Relaxed surfaces of TiO2 (P-1)

Miller indices refer to the conventional cell with roughly a = 4.9 Å, b = 5.9 Å, c = 12.0 Å, alpha = 82.9°, beta = 92.5°, gamma = 90.0°. A slab's termination, or an adsorbate's site, needn't be the most stable one. Unless it was free, the lattice is the bulk crystal's, which may come from another functional.

A (100) slab (60 O and 30 Ti atoms), relaxed in r2SCAN with the first 38 atoms held:
90
Lattice="5.9327 0 0 1.4832 12.0191 0 0 0 29.0085" pbc="T T F"
O 2.965 3.604 11.597
O 5.934 3.605 11.598
O 1.484 6.074 11.949
O 4.449 6.077 11.95
O 1.483 1.332 12.248
O 4.45 1.338 12.204
O 1.496 10.779 12.554
O 4.438 10.777 12.555
O 2.966 8.308 12.757
O 5.933 8.303 12.758
Ti 2.958 2.31 13.006
Ti 5.941 2.315 13.002
Ti 5.935 11.697 13.205
Ti 2.965 11.806 13.558
Ti 1.476 9.17 13.761
Ti 4.459 9.175 13.756
O 1.483 3.182 14.005
O 4.45 3.177 14.006
O 2.978 0.708 14.208
O 5.92 0.706 14.208
O 5.933 10.153 14.515
O 2.967 10.147 14.558
O 2.967 5.408 14.813
O 5.932 5.411 14.814
O 1.482 7.88 15.165
O 4.451 7.881 15.166
Ti 1.487 4.396 15.487
Ti 4.447 4.381 15.473
Ti 2.969 6.97 16.144
Ti 5.929 6.956 16.13
O 2.966 3.47 16.451
O 5.934 3.471 16.452
O 1.484 5.941 16.803
O 4.449 5.943 16.804
O 1.483 1.199 17.102
O 4.45 1.204 17.059
O 1.496 10.645 17.409
O 4.438 10.643 17.409
O 1.485 1.556 7.418
O 4.451 1.553 7.417
O 1.489 10.871 7.609
O 4.449 10.871 7.61
O 2.97 8.368 7.889
O 5.936 8.37 7.889
Ti 2.968 2.218 8.413
Ti 5.935 2.218 8.414
Ti 2.969 11.628 8.529
Ti 5.935 11.627 8.508
Ti 1.488 9.053 8.693
Ti 4.454 9.053 8.693
O 1.484 3.329 9.158
O 4.451 3.329 9.158
O 2.969 0.741 9.415
O 5.934 0.741 9.415
O 2.968 10.249 9.634
O 5.934 10.256 9.631
O 2.967 5.543 9.955
O 5.932 5.546 9.956
O 1.483 7.972 10.286
O 4.451 7.973 10.286
Ti 1.486 4.554 10.65
Ti 4.447 4.553 10.651
Ti 2.966 7.123 11.277
Ti 5.932 7.113 11.26
O 2.967 8.167 17.622
O 5.934 8.164 17.622
Ti 2.96 2.201 17.882
Ti 5.941 2.203 17.875
Ti 5.935 11.6 18.065
Ti 2.966 11.696 18.383
Ti 1.476 9.075 18.599
Ti 4.458 9.077 18.596
O 1.483 2.998 18.889
O 4.45 2.99 18.886
O 2.982 0.563 19.066
O 5.918 0.561 19.067
O 2.967 10.025 19.413
O 5.934 10.027 19.372
O 2.967 5.231 19.531
O 5.933 5.23 19.532
O 1.482 7.764 20.027
O 4.451 7.764 20.025
Ti 1.481 4.026 20.542
Ti 4.448 4.017 20.528
Ti 2.968 6.587 20.615
Ti 5.931 6.586 20.617
O 2.966 3.314 21.299
O 5.931 3.314 21.3
O 1.484 5.787 21.58
O 4.449 5.788 21.579

A (10-1) slab (60 O and 30 Ti atoms), relaxed in r2SCAN:
90
Lattice="5.9327 0 0 1.4833 12.8387 0 0 0 27.1816" pbc="T T F"
O 1.483 2.869 7.438
O 4.449 2.868 7.435
O 1.483 9.974 7.579
O 4.449 9.974 7.58
Ti 2.966 4.002 8.16
Ti 5.933 4.002 8.16
O 2.967 7.562 8.197
O 5.932 7.562 8.197
O 1.483 5.185 8.365
O 4.449 5.184 8.364
O 2.965 0.51 8.484
O 5.933 0.51 8.483
Ti 2.966 9.532 8.541
Ti 5.933 9.532 8.541
Ti 1.483 1.575 8.901
Ti 4.449 1.571 8.893
Ti 1.483 7.084 9.342
Ti 4.449 7.084 9.344
O 2.967 2.891 9.554
O 5.931 2.891 9.554
O 2.966 11.153 9.714
O 5.932 11.154 9.713
O 1.483 8.795 9.863
O 4.45 8.795 9.864
Ti 1.484 12.211 10.373
Ti 4.449 12.21 10.37
O 2.966 6.373 10.507
O 5.934 6.373 10.507
O 1.483 0.651 10.607
O 4.449 0.654 10.606
O 1.484 4.481 11.926
O 4.45 4.468 11.887
O 1.483 11.625 12.136
O 4.45 11.625 12.135
Ti 2.96 5.663 12.246
Ti 5.939 5.664 12.247
O 2.967 9.203 12.781
O 5.933 9.205 12.78
O 4.45 6.845 12.894
O 1.483 6.85 12.892
O 2.958 2.213 13.196
O 5.942 2.213 13.196
Ti 2.969 11.179 13.435
Ti 5.932 11.166 13.43
Ti 4.45 3.306 13.458
Ti 1.484 3.542 13.724
Ti 4.448 8.508 13.747
Ti 1.485 8.52 13.752
O 2.975 4.635 13.986
O 5.924 4.635 13.985
O 1.483 0.002 14.288
O 5.933 12.836 14.29
O 1.484 10.482 14.401
O 4.45 10.483 14.401
Ti 2.973 1.184 14.935
Ti 5.927 1.184 14.935
O 2.967 8.061 15.046
O 5.934 8.062 15.046
O 1.483 2.38 15.295
O 4.45 2.366 15.255
O 1.484 6.194 16.575
O 4.451 6.197 16.575
O 2.967 0.474 16.675
O 5.932 0.474 16.675
Ti 2.967 7.476 16.811
Ti 5.933 7.475 16.809
O 2.967 10.892 17.317
O 5.933 10.891 17.318
O 1.484 8.532 17.468
O 4.45 8.533 17.467
O 2.966 3.957 17.628
O 5.935 3.957 17.628
Ti 2.967 12.602 17.837
Ti 5.934 12.602 17.839
Ti 1.484 5.276 18.289
Ti 4.451 5.273 18.28
Ti 1.484 10.154 18.641
Ti 4.451 10.155 18.641
O 2.968 6.338 18.698
O 5.933 6.337 18.699
O 1.484 1.663 18.817
O 4.45 1.663 18.817
Ti 2.967 2.846 19.021
Ti 5.933 2.846 19.021
O 1.484 12.124 18.985
O 4.45 12.124 18.985
O 2.967 9.712 19.602
O 5.934 9.712 19.602
O 1.484 3.979 19.746
O 4.45 3.979 19.744

A (101) slab (60 O and 30 Ti atoms), relaxed in r2SCAN:
90
Lattice="5.9327 0 0 1.4831 13.0864 0 0 0 27.3346" pbc="T T F"
O 2.967 6.195 7.138
O 5.934 6.195 7.14
O 1.488 8.531 8.039
O 4.447 8.531 8.04
Ti 1.485 6.613 8.109
Ti 4.449 6.613 8.109
O 2.968 2.483 8.292
O 5.933 2.488 8.294
O 2.968 10.964 8.912
O 5.933 10.969 8.908
Ti 1.486 1.428 8.985
Ti 4.449 1.427 8.986
O 1.485 4.782 9.149
O 4.45 4.782 9.149
O 2.967 0.188 9.24
O 5.934 0.188 9.233
Ti 2.967 8.857 9.335
Ti 5.934 8.863 9.3
O 2.967 7.081 9.556
O 5.934 7.089 9.555
Ti 2.967 3.852 9.826
Ti 5.934 3.852 9.809
Ti 1.485 11.414 9.996
Ti 4.451 11.411 10
O 1.485 2.515 10.394
O 4.45 2.515 10.394
O 1.481 9.521 10.429
O 4.454 9.52 10.431
O 2.966 11.92 11.277
O 5.934 11.92 11.277
O 2.967 4.487 11.59
O 5.934 4.482 11.588
O 1.493 6.797 12.501
O 4.44 6.796 12.501
O 2.967 0.761 12.634
O 5.933 0.761 12.634
Ti 1.477 4.824 12.887
Ti 4.457 4.825 12.886
Ti 2.967 12.694 12.995
Ti 5.933 12.691 12.996
O 2.966 9.248 13.35
O 5.933 9.269 13.315
Ti 5.933 7.332 13.495
O 1.483 3.08 13.621
O 4.451 3.08 13.622
O 1.484 11.544 13.713
O 4.449 11.543 13.713
Ti 2.966 7.292 13.84
O 2.967 5.355 14.02
O 5.933 5.376 13.985
Ti 2.966 1.932 14.339
Ti 5.932 1.93 14.34
Ti 1.49 9.799 14.448
Ti 4.443 9.799 14.448
O 1.484 0.776 14.7
O 4.449 0.776 14.701
O 1.474 7.827 14.833
O 4.459 7.827 14.833
O 2.966 10.142 15.747
O 5.932 10.137 15.745
O 2.966 2.704 16.058
O 5.933 2.704 16.058
O 1.486 5.103 16.905
O 4.446 5.104 16.904
O 1.482 12.108 16.94
O 4.45 12.109 16.94
Ti 1.482 3.21 17.338
Ti 4.449 3.213 17.335
Ti 2.966 10.772 17.526
Ti 5.932 10.771 17.508
O 2.966 7.535 17.779
O 5.932 7.542 17.779
Ti 2.966 5.761 18.035
Ti 5.933 5.766 17.999
O 1.482 1.349 18.102
O 4.45 1.349 18.095
O 1.482 9.842 18.186
O 4.45 9.842 18.185
Ti 2.968 0.11 18.349
Ti 5.931 0.109 18.349
O 2.967 3.655 18.427
O 5.932 3.66 18.423
O 2.966 12.136 19.04
O 5.932 12.141 19.043
Ti 1.482 8.011 19.226
Ti 4.45 8.011 19.225
O 1.479 6.093 19.295
O 4.452 6.093 19.295
O 2.966 8.428 20.195
O 5.932 8.429 20.197

A (001) slab (20 O and 10 Ti atoms), relaxed in r2SCAN:
30
Lattice="4.8563 0 0 0.0002 5.9327 0 0 0 26.1299" pbc="T T F"
O 3.101 1.484 7.343
O 3.099 4.449 7.343
Ti 2.68 0.001 8.34
Ti 2.682 2.966 8.348
O 1.508 1.482 9.192
O 1.508 4.451 9.192
O 4.011 0 9.597
O 4.011 2.967 9.602
Ti 0.194 1.479 10.492
Ti 0.194 4.453 10.491
O 0.877 0 11.493
O 0.918 2.967 11.49
O 3.741 1.491 12.065
O 3.74 4.441 12.066
Ti 4.351 5.932 12.994
Ti 4.701 2.967 13.136
O 0.455 1.476 14.065
O 0.456 4.458 14.064
O 3.277 0 14.64
O 3.318 2.967 14.637
Ti 4.001 1.488 15.637
Ti 4.001 4.446 15.639
O 0.184 0 16.528
O 0.185 2.966 16.533
O 2.687 1.485 16.938
O 2.687 4.449 16.938
Ti 1.514 0 17.782
Ti 1.516 2.966 17.79
O 1.095 1.482 18.787
O 1.096 4.45 18.787
